Relaxed point defects in TlCl (Pm-3m)

Each is one defect in a periodic cell, named by the atoms that it adds and removes. Nearby atoms may have rearranged, and its site needn't be the most stable one. Unless it was free, the lattice is the bulk crystal's, which may come from another functional.

S in place of one Cl atom (Cl26STl27, charge +1), relaxed in r2SCAN+rVV10:
54
Lattice="11.381 0 0 0 11.381 0 0 0 11.381" pbc="T T T"
Tl 7.594 0.031 0.022
Tl 7.584 3.768 0.022
Tl 0.025 7.589 0.021
Tl 3.762 7.579 0.023
Cl 5.737 5.733 1.788
Cl 9.437 5.737 1.793
Cl 5.736 9.438 1.79
Cl 9.441 9.437 1.788
Cl 5.668 1.893 1.894
Cl 9.504 1.897 1.892
Cl 1.896 5.669 1.892
Cl 1.9 9.505 1.894
S 1.903 1.889 3.34
Tl 4.01 4.004 3.718
Tl 11.168 4.004 3.724
Tl 4.014 11.16 3.736
Tl 11.17 11.163 3.719
Tl 7.593 0.012 3.816
Tl 7.585 3.778 3.814
Tl 0.015 7.587 3.814
Tl 3.781 7.581 3.816
Tl 7.587 7.587 3.786
Cl 1.891 1.902 5.404
Cl 5.694 1.895 5.667
Cl 9.479 1.9 5.663
Cl 1.893 5.694 5.663
Cl 1.898 9.48 5.667
Cl 5.754 5.755 5.773
Cl 9.418 5.755 5.762
Cl 5.763 9.411 5.769
Cl 9.419 9.421 5.773
Tl 3.841 3.852 7.522
Tl 11.321 3.853 7.532
Tl 3.845 11.33 7.537
Tl 11.322 11.334 7.523
Tl 7.585 0.015 7.598
Tl 7.582 3.769 7.6
Tl 0.024 7.592 7.599
Tl 3.779 7.589 7.598
Tl 7.592 7.582 7.629
Cl 1.896 1.897 9.368
Cl 5.652 1.894 9.467
Cl 9.522 1.898 9.464
Cl 5.61 5.609 9.49
Cl 9.553 5.621 9.486
Cl 1.895 5.651 9.464
Cl 1.899 9.521 9.466
Cl 5.62 9.554 9.484
Cl 9.565 9.563 9.49
Tl 3.809 3.802 11.275
Tl 11.355 3.819 11.283
Tl 7.584 7.59 11.329
Tl 3.82 11.352 11.289
Tl 11.372 11.365 11.275

S in place of one Cl atom (Cl26STl27, charge +3), loosely relaxed in r2SCAN+rVV10:
54
Lattice="11.381 0 0 0 11.381 0 0 0 11.381" pbc="T T T"
Cl 5.696 5.691 1.807
Cl 9.48 9.486 1.805
Cl 5.584 1.883 1.856
Cl 9.613 5.578 1.856
Cl 5.652 9.516 1.893
Cl 1.909 9.59 1.857
Cl 9.878 2.135 2.017
Cl 1.678 5.317 2.009
Tl 11.101 4.109 3.467
Tl 7.636 7.536 3.712
Tl 3.849 11.321 3.716
S 1.506 2.282 3.81
Tl 7.424 3.593 3.766
Tl 3.867 7.661 3.781
Tl 0.189 7.774 3.768
Tl 7.503 11.3 3.785
Tl 4.033 4.103 3.881
Tl 11.056 11.158 3.885
Cl 9.79 5.376 5.253
Cl 1.909 5.652 5.65
Cl 5.698 9.472 5.564
Cl 5.639 1.856 5.674
Cl 9.512 1.864 5.668
Cl 5.914 5.771 5.703
Cl 9.4 9.257 5.707
Cl 1.936 9.536 5.674
Cl 1.804 1.996 5.79
Tl 3.751 7.556 7.546
Tl 7.625 0.034 7.552
Tl 7.584 3.759 7.577
Tl 3.917 3.889 7.635
Tl 11.295 3.862 7.579
Tl 0.026 7.581 7.576
Tl 3.922 11.26 7.596
Tl 11.293 11.251 7.638
Tl 7.492 7.676 7.664
Cl 1.916 1.881 9.168
Cl 9.472 5.7 9.436
Cl 9.464 1.85 9.472
Cl 5.71 1.918 9.465
Cl 1.941 5.71 9.462
Cl 5.697 5.651 9.545
Cl 1.88 9.462 9.463
Cl 9.523 9.475 9.544
Cl 5.669 9.498 9.59
Tl 0.017 3.78 11.001
Tl 3.759 0.025 11.254
Tl 7.581 3.741 11.339
Tl 3.861 3.83 11.313
Tl 0.054 7.602 11.335
Tl 11.335 11.318 11.317
Tl 3.803 7.621 11.369
Tl 7.602 7.577 11.375
Tl 7.54 11.372 11.368

S in place of one Cl atom (Cl26STl27, atomic moments summing to 0.7 μB), relaxed in r2SCAN+rVV10:
54
Lattice="11.381 0 0 0 11.381 0 0 0 11.381" pbc="T T T"
Tl 7.587 3.808 0.039
Tl 3.794 7.591 0.044
Tl 11.367 7.587 0.039
Tl 7.582 11.38 0.043
Tl 3.718 0.075 0.068
S 1.917 1.875 1.874
Cl 5.714 1.895 1.903
Cl 9.478 1.896 1.897
Cl 1.896 5.695 1.897
Cl 5.698 5.696 1.898
Cl 9.518 5.655 1.922
Cl 1.898 9.459 1.903
Cl 5.654 9.52 1.882
Cl 9.478 9.476 1.898
Tl 0.086 3.706 3.684
Tl 3.825 3.76 3.695
Tl 0.033 11.348 3.695
Tl 3.776 0.016 3.811
Tl 7.602 3.805 3.846
Tl 7.58 7.594 3.756
Tl 11.369 7.571 3.846
Tl 3.797 7.578 3.854
Tl 7.596 11.378 3.854
Cl 1.898 1.895 5.689
Cl 5.697 1.896 5.702
Cl 9.52 1.918 5.656
Cl 1.875 5.654 5.656
Cl 5.704 5.703 5.708
Cl 9.509 5.665 5.667
Cl 1.897 9.476 5.702
Cl 5.706 9.467 5.722
Cl 9.47 9.47 5.708
Tl 11.367 0.006 7.516
Tl 3.787 3.807 7.516
Tl 7.572 3.778 7.639
Tl 11.361 3.813 7.556
Tl 0.014 7.602 7.639
Tl 3.806 7.592 7.641
Tl 7.603 7.57 7.554
Tl 3.796 11.378 7.59
Tl 7.582 11.367 7.64
Cl 1.894 1.899 9.458
Cl 5.651 1.874 9.529
Cl 9.477 1.896 9.479
Cl 1.897 5.697 9.479
Cl 5.703 5.707 9.473
Cl 9.472 5.701 9.474
Cl 1.919 9.523 9.529
Cl 5.643 9.531 9.538
Cl 9.467 9.471 9.473
Tl 11.358 0.027 11.335
Tl 0.022 3.771 11.332
Tl 3.766 3.816 11.334
Tl 7.581 7.593 11.346

S in place of one Cl atom (Cl26STl27, charge +2, atomic moments summing to 0.8 μB), loosely relaxed in r2SCAN+rVV10:
54
Lattice="11.381 0 0 0 11.381 0 0 0 11.381" pbc="T T T"
Tl 7.6 0.037 0.038
Tl 7.576 3.757 0.026
Tl 0.034 7.597 0.026
Tl 3.754 7.573 0.038
Cl 5.741 5.738 1.785
Cl 9.436 9.432 1.785
Cl 5.574 1.875 1.889
Cl 9.623 1.928 1.895
Cl 1.864 5.551 1.895
Cl 9.518 5.655 1.874
Cl 5.654 9.52 1.872
Cl 1.917 9.598 1.889
S 1.885 1.906 3.743
Tl 11.202 3.967 3.697
Tl 7.589 7.586 3.736
Tl 3.971 11.2 3.719
Tl 7.603 0.041 3.819
Tl 7.569 3.746 3.808
Tl 4.069 4.065 3.76
Tl 0.047 7.6 3.807
Tl 3.753 7.568 3.819
Tl 11.108 11.103 3.761
Cl 5.64 1.859 5.64
Cl 9.538 1.928 5.64
Cl 1.865 5.636 5.641
Cl 9.502 5.671 5.593
Cl 1.933 9.534 5.64
Cl 5.692 9.482 5.606
Cl 5.783 5.779 5.729
Cl 9.394 9.39 5.73
Cl 1.896 1.896 5.764
Tl 7.583 0.017 7.597
Tl 7.584 3.764 7.589
Tl 3.894 3.897 7.576
Tl 11.29 3.886 7.591
Tl 0.027 7.59 7.588
Tl 3.774 7.591 7.597
Tl 7.586 7.586 7.555
Tl 3.883 11.292 7.604
Tl 11.278 11.281 7.577
Cl 1.898 1.894 9.265
Cl 9.471 1.884 9.447
Cl 1.908 5.702 9.447
Cl 5.7 1.902 9.457
Cl 5.671 5.667 9.501
Cl 9.484 5.69 9.483
Cl 1.89 9.473 9.457
Cl 5.684 9.49 9.502
Cl 9.506 9.502 9.5
Tl 11.341 3.832 11.213
Tl 3.825 11.348 11.245
Tl 3.823 3.822 11.258
Tl 11.351 11.35 11.258
Tl 7.589 7.583 11.35
